Relaxed surfaces of NaLaTi2O6 (Pmc21)

Miller indices refer to the conventional cell with roughly a = 7.8 Å, b = 5.5 Å, c = 5.5 Å. A slab's termination, or an adsorbate's site, needn't be the most stable one. Unless it was free, the lattice is the bulk crystal's, which may come from another functional.

A (011) slab (6 La, 6 Na, 36 O and 12 Ti atoms), relaxed in r2SCAN with the first 28 atoms held:
60
Lattice="7.7265 0 0 0 7.7757 0 0 0 27.2502" pbc="T T F"
O 0.769 1.804 11.62
O 4.901 2.252 11.619
O 4.901 5.524 11.619
O 0.769 5.971 11.62
Na 2.886 0 11.683
Na 6.778 0 11.654
La 2.933 3.888 11.704
La 6.798 3.888 11.702
O 5.047 0 13.343
O 1.117 3.888 13.324
O 2.851 1.804 13.401
O 2.851 5.971 13.401
Ti 0.983 1.838 13.602
Ti 4.834 1.838 13.615
Ti 0.983 5.937 13.602
Ti 4.834 5.937 13.615
O 6.714 2.252 13.669
O 4.556 3.888 13.749
O 6.714 5.524 13.669
O 0.711 0 13.815
Na 2.915 0 15.518
Na 6.75 0 15.547
O 4.633 1.804 15.483
O 1.038 2.252 15.483
O 1.038 5.524 15.483
O 4.633 5.971 15.483
La 2.936 3.888 15.565
La 6.797 3.888 15.567
Na 6.67 0 8.342
O 0.907 0 9.369
O 6.694 1.976 9.485
O 4.72 3.888 9.546
O 6.694 5.799 9.485
O 4.793 0 9.623
Ti 0.974 1.875 9.847
O 2.835 1.977 9.849
Ti 4.823 1.964 9.818
O 2.835 5.798 9.849
Ti 4.823 5.812 9.818
Ti 0.974 5.901 9.847
O 0.901 3.888 9.976
O 5.018 3.888 17.17
O 1.077 0 17.398
O 6.716 1.843 17.43
O 0.668 3.888 17.432
O 6.716 5.933 17.43
O 2.86 2.321 17.519
O 2.86 5.455 17.519
Ti 4.789 1.842 17.586
Ti 0.967 1.863 17.595
Ti 0.967 5.913 17.595
Ti 4.789 5.934 17.586
O 4.646 0 17.706
Na 6.81 0 19.093
La 6.729 3.888 19.17
La 2.865 3.888 19.314
O 0.871 2.226 19.397
O 4.826 2.385 19.368
O 4.826 5.391 19.368
O 0.871 5.55 19.397

A (100) slab (4 La, 4 Na, 24 O and 8 Ti atoms), relaxed in r2SCAN:
40
Lattice="5.4629 0 0 0 5.4641 0 0 0 31.1914" pbc="T T F"
O 3.66 5.454 7.742
Na 1.36 5.409 7.966
Ti 4.057 5.451 9.371
O 0.122 1.287 9.508
O 0.06 4.055 9.507
Ti 1.281 2.709 9.861
O 2.754 1.373 10.032
O 2.704 4.075 10.005
La 4.032 2.762 11.646
La 1.375 0.008 11.664
O 1.015 2.688 11.663
O 4.434 5.38 11.751
O 2.789 1.39 13.288
O 2.645 4.093 13.292
Ti 4.153 5.451 13.656
O 0.112 1.212 13.808
O 5.375 3.931 13.829
Ti 1.391 2.72 13.861
O 1.751 2.72 15.619
Na 4.147 2.683 15.592
Na 1.316 5.415 15.6
O 3.712 5.452 15.573
Ti 4.072 5.452 17.33
O 0.087 1.199 17.362
O 5.351 3.944 17.383
Ti 1.31 2.719 17.535
O 2.817 1.361 17.899
O 2.674 4.123 17.904
O 1.029 2.648 19.44
La 1.431 0.03 19.545
La 4.088 2.74 19.528
O 4.448 5.42 19.529
O 2.759 1.343 21.186
O 2.709 4.105 21.159
Ti 4.182 5.441 21.33
O 5.403 1.323 21.685
O 5.341 4.019 21.683
Ti 1.406 2.719 21.82
Na 4.103 2.677 23.225
O 1.803 2.722 23.45

A (111) slab (6 La, 6 Na, 36 O and 12 Ti atoms), relaxed in r2SCAN with the first 24 atoms held:
60
Lattice="7.7265 0 0 3.8624 8.6825 0 0 0 26.6454" pbc="T T F"
O 8.418 7.371 11.28
O 6.714 0.189 11.936
O 2.851 0.709 11.895
O 8.495 4.733 11.906
Ti 0.983 0.589 12.06
Ti 4.834 0.583 12.072
O 4.901 5.134 12.105
O 5.047 2.351 12.646
La 2.933 6.562 12.908
La 6.798 6.563 12.906
O 8.438 2.14 13.069
O 2.851 3.941 13.501
O 4.901 8.064 13.56
Ti 4.834 3.876 13.708
Ti 8.71 3.882 13.696
O 8.495 8.465 13.76
O 6.714 4.222 13.941
O 8.844 5.841 14.359
Na 2.915 1.383 14.594
Na 6.75 1.37 14.62
O 4.556 5.652 14.74
O 4.633 3.014 15.366
O 6.714 7.152 15.396
O 10.578 7.673 15.355
O 0.946 0.311 8.148
O 3.145 1.885 8.234
O 6.628 2.092 8.216
Ti 8.493 2.094 8.615
O 8.729 6.949 8.714
Ti 4.797 2.35 8.764
O 8.822 3.969 9.108
La 6.831 8.272 9.393
La 10.616 8.236 9.456
O 4.624 3.855 9.683
O 6.634 5.742 9.941
O 4.913 1.062 10.045
Ti 8.648 5.572 9.981
O 2.921 5.917 10.314
O 8.425 1.616 10.35
Ti 4.836 5.578 10.382
O 4.933 7.552 10.75
Na 2.625 3.194 11.132
Na 6.87 3.141 11.295
O 8.737 3.546 15.63
Ti 4.794 7.514 15.581
Ti 8.679 7.536 15.663
O 1.203 0.648 15.943
La 6.774 4.862 16.36
La 2.948 4.902 16.45
O 4.655 0.364 16.772
O 6.745 2.298 17.031
O 8.731 6.252 17.036
Ti 4.798 2.377 17.086
Ti 0.989 1.958 17.187
O 4.65 6.807 17.201
O 2.855 2.54 17.356
O 4.945 4.06 17.727
Na 6.496 8.345 17.943
Na 10.697 8.437 17.881
O 0.89 1.015 18.608

A (100) slab (8 La, 8 Na, 48 O and 16 Ti atoms), relaxed in r2SCAN:
80
Lattice="5.4641 0 0 0 10.9258 0 0 0 31.1914" pbc="T T F"
O 0.071 7.155 7.736
O 2.803 9.234 7.736
Na 2.599 6.949 7.839
Na 5.331 9.44 7.839
Ti 5.434 6.802 9.393
Ti 2.702 9.587 9.393
O 3.913 5.526 9.501
O 1.181 10.863 9.501
O 4.003 0.104 9.616
O 1.271 5.359 9.616
Ti 5.438 1.311 9.874
Ti 2.706 4.152 9.874
O 1.375 2.677 10.013
O 4.107 2.786 10.013
O 1.388 8.14 9.999
O 4.12 8.248 9.999
La 2.765 6.931 11.6
La 0.033 9.458 11.6
O 5.447 1.034 11.668
La 2.743 1.324 11.699
La 0.011 4.139 11.699
O 2.715 4.429 11.668
O 5.366 6.523 11.747
O 2.634 9.866 11.747
O 1.361 2.689 13.275
O 4.093 2.774 13.275
O 1.37 8.127 13.323
O 4.102 8.261 13.323
Ti 0.006 6.798 13.676
Ti 2.738 9.591 13.676
O 3.974 0.1 13.79
Ti 0.003 1.383 13.841
Ti 2.735 4.08 13.841
O 1.242 5.363 13.79
O 3.973 5.502 13.823
O 1.241 10.887 13.823
Na 2.719 6.781 15.524
Na 5.451 9.608 15.524
O 5.44 1.742 15.606
O 2.708 3.721 15.606
O 5.44 7.205 15.585
O 2.708 9.184 15.585
Na 2.719 1.318 15.668
Na 5.451 4.145 15.668
O 3.973 0.039 17.369
O 1.241 5.424 17.369
O 3.974 5.563 17.401
Ti 0.003 6.846 17.35
Ti 2.735 9.543 17.35
O 1.242 10.826 17.401
Ti 0.006 1.335 17.515
Ti 2.738 4.128 17.515
O 1.37 2.665 17.869
O 4.102 2.798 17.869
O 1.361 8.152 17.917
O 4.093 8.237 17.917
O 5.366 1.06 19.444
O 2.634 4.403 19.444
O 5.447 6.497 19.524
La 2.743 6.787 19.493
La 0.011 9.602 19.493
O 2.715 9.892 19.524
La 2.765 1.468 19.591
La 0.033 3.995 19.591
O 1.388 2.678 21.193
O 4.12 2.785 21.193
O 1.375 8.14 21.178
O 4.107 8.249 21.178
Ti 5.438 6.774 21.317
Ti 2.706 9.615 21.317
O 4.003 5.567 21.576
O 1.271 10.822 21.576
O 3.913 0.063 21.69
O 1.181 5.4 21.69
Ti 5.434 1.339 21.798
Ti 2.702 4.124 21.798
Na 2.599 1.486 23.352
Na 5.331 3.977 23.352
O 0.071 1.692 23.456
O 2.803 3.771 23.456
